Relaxed structures from a DFT study of these cases, among others:
- dicarbonyl(cyclopentadienyl)(ethyl)ruthenium adsorbed on a full inhibitor layer of (dimethylamino)trimethylsilane (bound by SiMe3(NMe2) + H* → SiC3H9* + C2H7N; 2.8 per nm²) on amorphous SiO2 with 4.1 OH per nm²
- the reaction O-H* + RuCpEt(CO)2 → O-RuEt(CO)2* + CpH (RuCpEt(CO)2 = dicarbonyl(cyclopentadienyl)(ethyl)ruthenium) at a full inhibitor layer of (dimethylamino)trimethylsilane (bound by SiMe3(NMe2) + H* → SiC3H9* + C2H7N; 2.8 per nm²) on amorphous SiO2 with 4.1 OH per nm²
- the reaction O-H* + RuCpEt(CO)2 → O-Ru(C5H5)(CO)2* + C2H6 (RuCpEt(CO)2 = dicarbonyl(cyclopentadienyl)(ethyl)ruthenium) at a full inhibitor layer of (dimethylamino)trimethylsilane (bound by SiMe3(NMe2) + H* → SiC3H9* + C2H7N; 2.8 per nm²) on amorphous SiO2 with 4.1 OH per nm²
- the reaction O-[C3H9Si]* + RuCpEt(CO)2 → O-Ru(C5H5)(CO)2* + [C3H9Si]Et (RuCpEt(CO)2 = dicarbonyl(cyclopentadienyl)(ethyl)ruthenium) at a full inhibitor layer of (dimethylamino)trimethylsilane (bound by SiMe3(NMe2) + H* → SiC3H9* + C2H7N; 2.8 per nm²) on amorphous SiO2 with 4.1 OH per nm²
- the reaction RuCpEt(CO)2 → Ru(C5H5)Et(CO)* + CO (RuCpEt(CO)2 = dicarbonyl(cyclopentadienyl)(ethyl)ruthenium) at a full inhibitor layer of (dimethylamino)trimethylsilane (bound by SiMe3(NMe2) + H* → SiC3H9* + C2H7N; 2.8 per nm²) on amorphous SiO2 with 4.1 OH per nm²
- dicarbonyl(cyclopentadienyl)(ethyl)ruthenium adsorbed on a full inhibitor layer of (dimethylamino)trimethylsilane (bound by SiMe3(NMe2) + H* → SiC3H9* + C2H7N; 2.8 per nm²), less one molecule per cell, on amorphous SiO2 with 4.1 OH per nm²
- the reaction O-H* + RuCpEt(CO)2 → O-RuEt(CO)2* + CpH (RuCpEt(CO)2 = dicarbonyl(cyclopentadienyl)(ethyl)ruthenium) at a full inhibitor layer of (dimethylamino)trimethylsilane (bound by SiMe3(NMe2) + H* → SiC3H9* + C2H7N; 2.8 per nm²), less one molecule per cell, on amorphous SiO2 with 4.1 OH per nm²
- the reaction RuCpEt(CO)2 → Ru(C5H5)Et(CO)* + CO (RuCpEt(CO)2 = dicarbonyl(cyclopentadienyl)(ethyl)ruthenium) at a full inhibitor layer of (dimethylamino)trimethylsilane (bound by SiMe3(NMe2) + H* → SiC3H9* + C2H7N; 2.8 per nm²), less one molecule per cell, on amorphous SiO2 with 4.1 OH per nm²

They can include metastable forms and reference structures, such as a clean host or a free molecule. Learned potentials proposed many of the starting structures, and made any amorphous part.

A slab (C21H54O62RuSi33), relaxed in r2SCAN+rVV10 with the first 34 atoms held:
171
Lattice="12.0481 0 0 -0.1842 12.0409 0 0 0 30" pbc="T T F"
H 6.495 8.504 6
H 1.397 2.37 6.221
H 5.891 4.253 6.189
H 11.44 11.547 6.236
O 0.269 11.591 6.618
O 0.771 2.226 6.933
O 8.161 3.645 7.092
H 10.633 4.226 7.212
Si 6.606 3.958 7.436
Si 6.571 8.685 7.449
Si 0.771 0.764 7.654
O 7.192 10.182 7.744
H 2.94 4.14 7.884
Si 9.444 3.98 8.027
O 5.941 2.668 8.148
O 7.549 7.546 8.092
O 5.076 8.57 8.086
O 2.237 0.405 8.21
O 6.488 5.182 8.481
O 9.145 0.083 8.704
O 11.695 0.874 8.784
O 9.067 5.368 8.81
O 3.884 10.753 8.875
O 9.703 2.679 8.951
Si 7.654 6.183 8.968
Si 7.948 10.878 9.001
Si 3.326 0.06 9.346
Si 10.2 1.178 9.301
Si 4.285 9.267 9.312
O 8.806 9.659 9.647
O 2.968 8.441 9.835
O 6.863 11.426 10.101
O 5.329 9.28 10.562
O 2.308 11.819 10.685
Si 3.006 4.302 9.327
O 3 5.896 9.465
O 4.466 1.166 9.662
Si 5.35 2.521 9.653
O 4.374 3.751 9.986
O 1.8 3.588 10.141
O 7.298 6.455 10.515
Si 2.838 7.022 10.581
O 6.542 2.645 10.747
O 10.335 1.103 10.909
Si 9.217 9.498 11.217
O 1.394 6.772 11.288
O 10.686 10.046 11.544
O 11.747 3.267 11.551
O 4.133 7.031 11.578
O 9.039 3.198 11.732
Si 1.315 3.311 11.664
O 9.022 7.977 11.696
Si 7.113 11.488 11.718
Si 10.447 2.384 11.911
Si 7.688 7.089 11.935
Si 4.978 8.393 11.909
Si 7.598 2.477 11.954
Si 2.009 0.286 12.138
O 7.896 0.894 12.068
O 8.202 10.382 12.096
O 1.99 1.923 12.21
O 0.318 11.851 12.398
O 6.421 7.966 12.516
O 1.73 4.567 12.634
Si 1.176 6.102 12.764
O 5.912 11.23 12.777
O 4.013 9.25 12.867
Si 11.38 10.67 12.87
O 8.015 5.979 13.045
O 2.756 11.599 13.253
O 10.672 1.907 13.427
O 7.049 2.902 13.417
O 11.741 6.046 13.43
O 0.196 9.425 13.45
O 1.93 7.205 13.696
O 10.325 11.372 13.91
Si 3.379 10.265 13.953
Si 1.145 8.478 14.373
Si 5.93 11.348 14.42
Si 10.179 0.827 14.521
H 4.223 3.473 14.49
H 5.119 4.993 14.619
Si 8.34 6.223 14.625
H 1.507 2.241 14.717
O 6.052 0.876 14.785
O 8.624 1.196 14.829
Si 7.214 1.991 14.763
O 9.728 7.064 14.752
H 6.669 7.704 14.765
Si 11.244 6.537 14.923
O 2.33 9.444 14.871
O 4.542 10.725 14.959
O 7.149 10.589 15.136
C 4.524 4.266 15.179
H 1.014 11.397 15.238
O 7.115 7.042 15.304
O 8.623 4.865 15.416
O 0.131 7.791 15.433
H 3.617 4.777 15.515
C 1.27 2.55 15.739
H 0.665 3.457 15.674
H 7.928 4.238 15.686
O 10.931 1.026 15.921
O 6.931 2.959 16.033
O 11.37 5.359 16.002
H 9.597 9.052 16.134
H 2.214 2.799 16.223
C 1.06 11.608 16.305
H 10.066 10.723 16.467
Si 0.387 1.169 16.611
Si 5.482 3.602 16.625
H 2.114 11.627 16.589
O 3.353 7.269 16.743
Si 7.624 10.421 16.739
C 9.404 9.914 16.773
H 0.583 10.774 16.828
H 4.288 1.435 16.916
H 5.485 9.314 17.225
H 8.261 0.775 17.345
H 10.049 2.911 17.266
H 6.533 5.745 17.32
H 6.794 8.141 17.318
H 6.561 0.346 17.607
C 4.563 2.278 17.552
Si 11.002 5.203 17.617
C 6.516 9.167 17.553
H 9.164 6.859 17.728
C 7.404 12.022 17.671
H 8.841 4.068 17.806
C 5.962 4.953 17.808
C 3.254 7.728 17.794
H 9.668 9.641 17.799
C 9.876 3.753 17.937
H 3.645 2.692 17.979
H 10.725 7.641 18.008
H 1.163 4.163 18.092
H 0.831 8.841 18.097
H 5.048 5.408 18.2
C 10.139 6.744 18.21
H 1.211 5.913 18.296
H 5.159 1.893 18.382
C 0.215 1.388 18.452
C 0.606 5.021 18.473
H 6.534 9.297 18.639
O 3.677 11.192 18.563
H 6.537 4.562 18.651
H 7.61 11.827 18.728
H 11.563 0.646 18.846
H 11.932 2.371 18.772
H 1.191 1.193 18.908
C 3.43 10.117 18.899
H 9.988 3.397 18.964
C 1.02 8.691 19.161
H 9.97 6.69 19.29
H 0.564 7.737 19.432
Ru 3.123 8.405 19.511
H 0.491 4.898 19.554
H 0.834 10.791 19.691
H 11.378 9.882 19.809
C 0.414 9.823 19.97
H 5.535 6.718 20.125
H 3.121 5.527 20.397
C 4.676 7.131 20.631
C 3.394 6.504 20.767
H 0.575 9.696 21.044
C 4.606 8.397 21.253
H 5.407 9.118 21.313
C 2.554 7.385 21.49
H 1.518 7.209 21.735
C 3.286 8.565 21.786
H 2.927 9.418 22.338

A slab (C21H54O62RuSi33), relaxed in r2SCAN+rVV10 with the first 34 atoms held:
171
Lattice="12.0481 0 0 -0.1842 12.0409 0 0 0 30" pbc="T T F"
H 6.495 8.504 6
H 1.397 2.37 6.221
H 5.891 4.253 6.189
H 11.44 11.547 6.236
O 0.269 11.591 6.618
O 0.771 2.226 6.933
O 8.161 3.645 7.092
H 10.633 4.226 7.212
Si 6.606 3.958 7.436
Si 6.571 8.685 7.449
Si 0.771 0.764 7.654
O 7.192 10.182 7.744
H 2.94 4.14 7.884
Si 9.444 3.98 8.027
O 5.941 2.668 8.148
O 7.549 7.546 8.092
O 5.076 8.57 8.086
O 2.237 0.405 8.21
O 6.488 5.182 8.481
O 9.145 0.083 8.704
O 11.695 0.874 8.784
O 9.067 5.368 8.81
O 3.884 10.753 8.875
O 9.703 2.679 8.951
Si 7.654 6.183 8.968
Si 7.948 10.878 9.001
Si 3.326 0.06 9.346
Si 10.2 1.178 9.301
Si 4.285 9.267 9.312
O 8.806 9.659 9.647
O 2.968 8.441 9.835
O 6.863 11.426 10.101
O 5.329 9.28 10.562
O 2.308 11.819 10.685
Si 3.001 4.304 9.327
O 2.997 5.898 9.467
O 4.466 1.166 9.661
Si 5.349 2.523 9.653
O 4.368 3.75 9.985
O 1.791 3.598 10.143
O 7.302 6.468 10.511
Si 2.839 7.024 10.584
O 6.536 2.649 10.75
O 10.33 1.108 10.908
Si 9.215 9.504 11.216
O 1.396 6.78 11.296
O 10.683 10.067 11.52
O 11.743 3.266 11.559
O 4.134 7.031 11.58
O 9.028 3.197 11.744
Si 1.311 3.316 11.667
O 9.031 7.983 11.704
Si 7.108 11.487 11.718
Si 10.439 2.385 11.916
Si 7.704 7.084 11.937
Si 4.989 8.388 11.911
Si 7.586 2.475 11.963
Si 2.011 0.299 12.133
O 7.892 0.892 12.062
O 8.197 10.38 12.097
O 2.006 1.935 12.206
O 0.309 11.891 12.374
O 6.426 7.94 12.526
O 1.724 4.572 12.639
Si 1.172 6.105 12.769
Si 11.387 10.695 12.835
O 5.908 11.229 12.779
O 4.02 9.246 12.87
O 8.064 5.941 13
O 2.745 11.597 13.253
O 10.664 1.903 13.428
O 7.019 2.88 13.426
O 11.737 6.058 13.436
O 0.245 9.459 13.372
O 1.924 7.208 13.709
Si 3.381 10.268 13.948
O 10.336 11.366 13.894
Si 1.138 8.508 14.334
Si 5.933 11.329 14.425
Si 10.167 0.816 14.513
H 4.2 3.462 14.643
Si 8.397 6.029 14.591
H 1.459 2.139 14.718
O 6.046 0.854 14.806
O 8.605 1.156 14.804
Si 7.207 1.97 14.772
H 5.101 4.977 14.786
O 9.709 6.973 14.801
Si 11.263 6.556 14.936
H 6.614 7.341 14.877
O 2.329 9.449 14.871
O 4.536 10.721 14.963
O 7.143 10.545 15.121
O 8.791 4.613 15.225
C 4.524 4.236 15.344
O 7.103 6.656 15.345
O 0.084 7.878 15.384
H 1.009 11.355 15.362
C 1.257 2.49 15.735
H 0.698 3.423 15.653
H 8.116 4.093 15.7
H 3.624 4.729 15.724
O 10.895 1.019 15.919
O 6.961 2.914 16.067
O 11.533 5.441 16.053
H 9.677 9.076 16.081
H 2.223 2.705 16.193
H 10.059 10.767 16.421
C 1.001 11.592 16.425
Si 0.325 1.17 16.651
Si 5.532 3.526 16.737
C 9.443 9.923 16.727
Si 7.639 10.324 16.712
H 2.041 11.619 16.758
H 4.342 1.351 16.915
H 0.493 10.779 16.949
H 7.039 7.966 17.166
H 5.599 8.986 17.205
H 8.135 0.674 17.378
H 6.607 5.617 17.508
C 6.657 8.938 17.471
H 2.263 9.247 17.515
H 6.468 0.149 17.643
C 4.609 2.158 17.603
H 9.974 3.377 17.554
Si 11.424 5.399 17.715
H 9.736 9.667 17.749
C 7.328 11.878 17.696
H 3.686 2.558 18.035
H 1.31 3.844 18.046
C 6.051 4.804 17.977
H 9.069 4.823 17.985
H 1.809 5.532 17.969
H 10.096 7.462 18.033
H 11.816 7.835 18.093
C 10.002 4.283 18.162
H 3.97 11.209 18.155
H 5.196 1.743 18.425
C 1.041 4.853 18.352
C 11.065 7.098 18.382
C 2.883 9.28 18.397
C 0.055 1.455 18.464
H 5.169 5.242 18.452
H 6.721 8.999 18.561
H 11.577 2.373 18.708
C 3.78 10.319 18.734
H 7.56 11.675 18.746
H 6.667 4.359 18.762
H 11.528 0.617 18.868
H 1.016 1.471 18.983
H 10.024 3.997 19.216
H 1.071 4.889 19.445
C 2.95 8.283 19.424
H 11.025 7.07 19.475
H 2.391 7.36 19.452
C 4.413 9.972 19.974
O 11.252 10.189 19.961
C 0.347 10.199 20.121
C 3.907 8.712 20.38
Ru 2.179 10.224 20.362
H 5.163 10.552 20.488
C 2.111 11.986 20.91
O 2.292 1.051 21.236
H 4.171 8.188 21.285
H 1.758 8.566 22.388
C 1.824 9.657 22.412
H 0.854 10.028 22.744
H 3.903 9.787 23.07
C 2.907 10.119 23.371
H 2.942 11.208 23.447
H 2.727 9.729 24.379

A slab (C21H54O62RuSi33), relaxed in r2SCAN+rVV10 with the first 34 atoms held:
171
Lattice="12.0481 0 0 -0.1842 12.0409 0 0 0 30" pbc="T T F"
H 6.495 8.504 6
H 1.397 2.37 6.221
H 5.891 4.253 6.189
H 11.44 11.547 6.236
O 0.269 11.591 6.618
O 0.771 2.226 6.933
O 8.161 3.645 7.092
H 10.633 4.226 7.212
Si 6.606 3.958 7.436
Si 6.571 8.685 7.449
Si 0.771 0.764 7.654
O 7.192 10.182 7.744
H 2.94 4.14 7.884
Si 9.444 3.98 8.027
O 5.941 2.668 8.148
O 7.549 7.546 8.092
O 5.076 8.57 8.086
O 2.237 0.405 8.21
O 6.488 5.182 8.481
O 9.145 0.083 8.704
O 11.695 0.874 8.784
O 9.067 5.368 8.81
O 3.884 10.753 8.875
O 9.703 2.679 8.951
Si 7.654 6.183 8.968
Si 7.948 10.878 9.001
Si 3.326 0.06 9.346
Si 10.2 1.178 9.301
Si 4.285 9.267 9.312
O 8.806 9.659 9.647
O 2.968 8.441 9.835
O 6.863 11.426 10.101
O 5.329 9.28 10.562
O 2.308 11.819 10.685
Si 3.01 4.298 9.328
O 3.023 5.895 9.454
O 4.471 1.162 9.662
Si 5.357 2.517 9.656
O 4.375 3.744 9.99
O 1.799 3.597 10.148
O 7.296 6.452 10.516
Si 2.852 7.018 10.571
O 6.549 2.642 10.753
O 10.339 1.1 10.91
Si 9.211 9.49 11.215
O 1.409 6.762 11.271
O 10.684 10.037 11.523
O 11.748 3.262 11.571
O 4.14 7.03 11.576
Si 1.317 3.311 11.671
O 9.017 7.97 11.699
Si 7.11 11.483 11.719
O 9.049 3.184 11.759
Si 10.456 2.367 11.931
Si 7.682 7.084 11.939
Si 4.977 8.396 11.911
Si 7.602 2.47 11.965
Si 2.002 0.285 12.133
O 7.896 0.885 12.076
O 8.196 10.373 12.095
O 1.982 1.918 12.21
O 0.319 11.828 12.398
O 6.42 7.97 12.518
O 1.743 4.565 12.639
Si 1.192 6.103 12.748
O 5.903 11.23 12.773
O 4.006 9.246 12.873
Si 11.378 10.644 12.854
O 7.998 5.975 13.055
O 2.761 11.608 13.242
O 10.692 1.87 13.441
O 7.055 2.895 13.431
O 11.746 6.059 13.377
O 0.171 9.387 13.435
O 1.945 7.208 13.683
Si 3.365 10.272 13.946
O 10.315 11.332 13.893
Si 1.139 8.465 14.365
Si 5.915 11.348 14.416
Si 10.187 0.782 14.526
Si 8.332 6.229 14.634
H 4.091 3.161 14.71
H 4.857 4.756 14.696
O 9.743 7.028 14.742
H 6.698 7.746 14.722
O 6.058 0.873 14.794
O 8.639 1.188 14.834
Si 7.228 1.98 14.775
H 1.811 1.207 14.867
Si 11.258 6.498 14.887
O 2.289 9.482 14.858
O 4.522 10.736 14.955
O 7.125 10.58 15.132
C 4.377 4.01 15.336
O 7.135 7.107 15.296
O 0.142 7.747 15.422
O 8.582 4.885 15.455
H 1.303 2.664 15.715
H 7.89 4.249 15.71
H 3.46 4.458 15.728
O 10.945 0.908 15.932
C 1.62 1.626 15.857
O 11.41 5.275 15.91
H 0.102 10.371 15.94
O 6.948 2.939 16.053
H 9.934 10.276 16.239
H 9.262 8.655 16.312
H 2.568 1.627 16.395
Si 5.505 3.512 16.726
Si 7.546 10.378 16.746
Si 0.315 0.664 16.762
C 9.233 9.638 16.776
C 0.445 10.878 16.84
O 3.332 7.419 16.873
H 1.502 10.653 16.978
H 6.197 8.321 17.13
H 10.196 2.776 17.205
H 6.385 5.795 17.181
H 4.605 1.254 17.288
H 8.591 0.611 17.352
Si 11.135 5.069 17.538
H 5.274 9.79 17.47
H 6.837 0.523 17.555
C 6.255 9.32 17.561
H 8.98 3.932 17.735
H -0.109 10.449 17.677
C 7.584 12.006 17.658
C 4.78 2.192 17.817
H 1.323 4.022 17.796
C 5.966 4.978 17.771
H 9.282 6.669 17.839
H 9.585 9.545 17.807
C 10.016 3.622 17.868
H 10.833 7.504 18.001
C 3.255 7.788 17.961
H 1.381 5.758 18.101
H 3.819 2.529 18.219
C 10.298 6.583 18.233
C 0.794 4.852 18.271
H 5.058 5.355 18.251
C 0.155 1.214 18.533
H 0.749 8.488 18.478
H 6.676 4.705 18.556
H 6.471 9.219 18.629
H 5.434 1.983 18.666
H 0.156 2.29 18.682
H 7.71 11.786 18.723
H 10.133 3.274 18.898
O 3.217 11.217 18.943
H 11.294 0.804 18.982
H 1.01 0.795 19.074
C 3.167 10.098 19.225
H 0.764 4.664 19.348
H 10.226 6.504 19.322
C 1.017 8.319 19.521
Ru 3.156 8.325 19.73
H 0.717 7.297 19.763
H 5.75 6.846 20.034
H 0.549 10.348 20.151
H 11.263 9.207 20.324
H 3.49 5.419 20.444
C 0.304 9.316 20.414
C 4.908 7.151 20.636
C 3.704 6.399 20.843
C 4.785 8.369 21.339
H 5.521 9.157 21.375
H 0.556 9.182 21.469
C 2.859 7.16 21.689
H 1.869 6.875 22.012
C 3.508 8.384 21.991
H 3.125 9.17 22.622

A slab (C12H44O60Si33), relaxed in r2SCAN+rVV10 with the first 34 atoms held:
149
Lattice="12.0481 0 0 -0.1842 12.0409 0 0 0 27.5" pbc="T T F"
H 6.495 8.504 6
H 1.397 2.37 6.221
H 5.891 4.253 6.189
H 11.44 11.547 6.235
O 0.269 11.591 6.618
O 0.771 2.226 6.933
O 8.161 3.645 7.092
H 10.633 4.226 7.212
Si 6.606 3.958 7.436
Si 6.571 8.685 7.449
Si 0.771 0.764 7.654
O 7.192 10.182 7.743
H 2.94 4.14 7.884
Si 9.444 3.98 8.027
O 5.941 2.668 8.148
O 7.549 7.546 8.092
O 5.076 8.57 8.086
O 2.237 0.405 8.21
O 6.488 5.182 8.481
O 9.145 0.083 8.704
O 11.695 0.874 8.784
O 9.067 5.368 8.81
O 3.884 10.753 8.875
O 9.703 2.679 8.951
Si 7.654 6.183 8.968
Si 7.948 10.878 9
Si 3.326 0.06 9.347
Si 10.2 1.178 9.301
Si 4.285 9.267 9.312
O 8.806 9.659 9.647
O 2.968 8.441 9.835
O 6.863 11.426 10.101
O 5.329 9.28 10.562
O 2.308 11.819 10.685
Si 3.006 4.3 9.327
O 3.004 5.896 9.462
O 4.467 1.166 9.662
Si 5.352 2.521 9.654
O 4.373 3.75 9.986
O 1.798 3.588 10.142
O 7.299 6.453 10.516
Si 2.84 7.021 10.579
O 6.543 2.647 10.748
O 10.333 1.102 10.909
Si 9.212 9.497 11.218
O 1.397 6.768 11.285
O 10.682 10.042 11.542
O 11.748 3.261 11.559
O 4.134 7.031 11.578
O 9.043 3.196 11.738
Si 1.316 3.307 11.666
O 9.019 7.975 11.697
Si 7.11 11.491 11.718
Si 10.448 2.377 11.919
Si 7.688 7.084 11.937
Si 4.981 8.392 11.909
Si 7.599 2.48 11.958
Si 2 0.285 12.134
O 7.895 0.895 12.068
O 8.195 10.38 12.096
O 1.993 1.921 12.211
O 0.304 11.86 12.383
O 6.421 7.962 12.517
O 1.735 4.563 12.634
Si 1.178 6.097 12.76
O 5.905 11.241 12.774
O 4.019 9.251 12.869
Si 11.38 10.67 12.862
O 8.017 5.974 13.046
O 2.733 11.587 13.253
O 10.672 1.895 13.433
O 7.05 2.907 13.421
O 11.744 6.044 13.422
O 0.216 9.434 13.431
O 1.933 7.199 13.694
O 10.326 11.359 13.909
Si 3.374 10.263 13.951
Si 1.146 8.478 14.361
Si 5.916 11.363 14.417
Si 10.173 0.814 14.525
H 4.207 3.507 14.597
Si 8.347 6.211 14.627
H 5.105 5.025 14.728
H 6.698 7.704 14.742
O 6.04 0.891 14.782
O 8.616 1.185 14.82
Si 7.214 1.994 14.767
H 1.526 2.134 14.756
O 9.736 7.048 14.751
Si 11.255 6.532 14.92
O 2.341 9.425 14.873
O 4.525 10.747 14.955
O 7.124 10.598 15.139
C 4.527 4.288 15.292
O 7.127 7.046 15.301
H 1.025 11.335 15.303
O 8.633 4.854 15.415
O 0.128 7.801 15.418
H 0.705 3.379 15.693
H 7.946 4.227 15.702
H 3.627 4.787 15.661
C 1.288 2.459 15.773
O 10.915 0.997 15.931
O 6.949 2.953 16.045
O 11.418 5.364 16.003
H 9.426 8.881 16.201
H 2.234 2.692 16.262
H 9.977 10.543 16.398
C 1.005 11.526 16.374
Si 0.36 1.108 16.65
Si 5.528 3.601 16.701
H 2.041 11.507 16.72
C 9.293 9.788 16.788
Si 7.552 10.407 16.754
H 0.474 10.696 16.848
H 4.35 1.427 16.979
H 6.29 8.281 17.09
H 10.104 2.976 17.321
H 8.432 0.693 17.371
H 6.629 5.719 17.378
H 6.685 0.479 17.548
H 5.326 9.695 17.542
C 4.618 2.266 17.625
Si 11.143 5.229 17.641
C 6.329 9.26 17.565
C 7.468 12.031 17.668
H 8.942 4.189 17.839
H 9.409 6.99 17.833
H 9.588 9.577 17.819
C 6.068 4.928 17.879
C 9.961 3.832 17.983
H 1.306 4.139 18.013
H 3.698 2.677 18.051
H 11.02 7.67 18.093
H 5.189 5.392 18.335
H 1.383 5.886 18.254
C 10.386 6.802 18.285
C 0.771 4.996 18.426
C 0.162 1.349 18.484
H 5.217 1.886 18.455
H 6.604 9.114 18.614
H 6.681 4.519 18.685
H 7.594 11.826 18.736
H 11.958 2.36 18.792
H 11.436 0.675 18.864
H 1.102 1.074 18.969
H 10.051 3.486 19.015
H 10.238 6.724 19.366
H 0.687 4.853 19.506

A slab (C12H44O60Si33), relaxed in r2SCAN+rVV10 with the first 34 atoms held:
149
Lattice="12.0481 0 0 -0.1842 12.0409 0 0 0 27.5" pbc="T T F"
H 6.495 8.504 6
H 1.397 2.37 6.221
H 5.891 4.253 6.189
H 11.44 11.547 6.235
O 0.269 11.591 6.618
O 0.771 2.226 6.933
O 8.161 3.645 7.092
H 10.633 4.226 7.212
Si 6.606 3.958 7.436
Si 6.571 8.685 7.449
Si 0.771 0.764 7.654
O 7.192 10.182 7.743
H 2.94 4.14 7.884
Si 9.444 3.98 8.027
O 5.941 2.668 8.148
O 7.549 7.546 8.092
O 5.076 8.57 8.086
O 2.237 0.405 8.21
O 6.488 5.182 8.481
O 9.145 0.083 8.704
O 11.695 0.874 8.784
O 9.067 5.368 8.81
O 3.884 10.753 8.875
O 9.703 2.679 8.951
Si 7.654 6.183 8.968
Si 7.948 10.878 9
Si 3.326 0.06 9.347
Si 10.2 1.178 9.301
Si 4.285 9.267 9.312
O 8.806 9.659 9.647
O 2.968 8.441 9.835
O 6.863 11.426 10.101
O 5.329 9.28 10.562
O 2.308 11.819 10.685
Si 3.009 4.298 9.328
O 3.026 5.894 9.453
O 4.472 1.161 9.663
Si 5.357 2.517 9.658
O 4.372 3.74 9.991
O 1.793 3.604 10.15
O 7.296 6.457 10.514
Si 2.856 7.017 10.57
O 6.547 2.643 10.759
O 10.334 1.098 10.91
Si 9.208 9.49 11.215
O 1.412 6.767 11.269
O 10.68 10.045 11.511
O 11.748 3.25 11.583
O 4.143 7.03 11.575
Si 1.316 3.312 11.675
O 9.018 7.97 11.704
Si 7.107 11.481 11.718
O 9.048 3.178 11.768
Si 10.454 2.357 11.94
Si 7.685 7.08 11.94
Si 4.98 8.394 11.912
Si 7.599 2.467 11.973
Si 1.998 0.293 12.127
O 7.893 0.883 12.075
O 8.193 10.371 12.097
O 1.997 1.926 12.212
O 0.304 11.86 12.375
O 6.42 7.962 12.523
O 1.735 4.569 12.643
Si 1.186 6.107 12.742
Si 11.386 10.658 12.831
O 5.899 11.227 12.771
O 4.006 9.242 12.876
O 8.003 5.956 13.04
O 2.741 11.597 13.237
O 10.686 1.853 13.45
O 7.053 2.881 13.443
O 11.734 6.083 13.355
O 0.221 9.412 13.375
O 1.942 7.203 13.691
Si 3.358 10.271 13.944
O 10.332 11.313 13.899
Si 1.139 8.482 14.338
Si 5.908 11.339 14.414
Si 10.186 0.761 14.533
Si 8.339 6.16 14.625
O 9.727 6.998 14.747
H 6.677 7.63 14.748
O 6.056 0.862 14.8
O 8.633 1.148 14.829
Si 7.234 1.961 14.783
H 4.142 3.17 14.759
H 4.895 4.77 14.778
H 1.89 0.976 14.946
Si 11.259 6.521 14.87
O 2.291 9.477 14.869
O 4.508 10.745 14.953
O 7.1 10.545 15.133
O 7.117 6.985 15.312
C 4.419 4.009 15.403
O 8.639 4.799 15.399
O 0.107 7.804 15.38
H 1.277 2.513 15.552
H 7.955 4.186 15.725
H 3.495 4.437 15.801
O 10.926 0.886 15.947
C 1.619 1.518 15.854
O 11.501 5.325 15.904
H 0.085 10.311 16.036
O 6.978 2.903 16.077
H 9.834 10.037 16.231
H 2.532 1.633 16.439
H 9.079 8.467 16.446
Si 0.283 0.629 16.794
Si 5.551 3.481 16.78
C 9.108 9.484 16.829
Si 7.459 10.307 16.758
C 0.385 10.841 16.939
H 5.94 8.355 17.003
H 1.436 10.611 17.13
H 4.613 1.225 17.264
H 6.499 5.719 17.285
H 8.627 0.478 17.371
H 10.22 3.007 17.367
H 6.868 0.512 17.528
H 1.539 3.834 17.525
C 6.098 9.297 17.53
H 5.154 9.846 17.54
Si 11.47 5.157 17.558
C 7.569 11.933 17.664
C 4.801 2.139 17.83
H 1.824 5.553 17.808
H 11.84 10.43 17.759
H 9.196 4.349 17.867
C 6.055 4.904 17.859
H 9.473 9.457 17.859
C 10.179 3.894 18.001
C 1.166 4.714 18.053
H 9.981 7.05 18.123
H 11.66 7.593 18.058
H 3.847 2.489 18.236
H 5.178 5.304 18.376
C 11.009 6.772 18.364
C 0.109 1.25 18.539
H 0.142 2.331 18.644
H 6.77 4.582 18.621
H 6.358 9.057 18.565
H 5.446 1.893 18.677
H 7.653 11.72 18.735
H 11.223 0.892 18.98
H 10.267 3.578 19.044
H 0.931 0.829 19.125
H 1.252 4.527 19.127
H 11.074 6.672 19.452
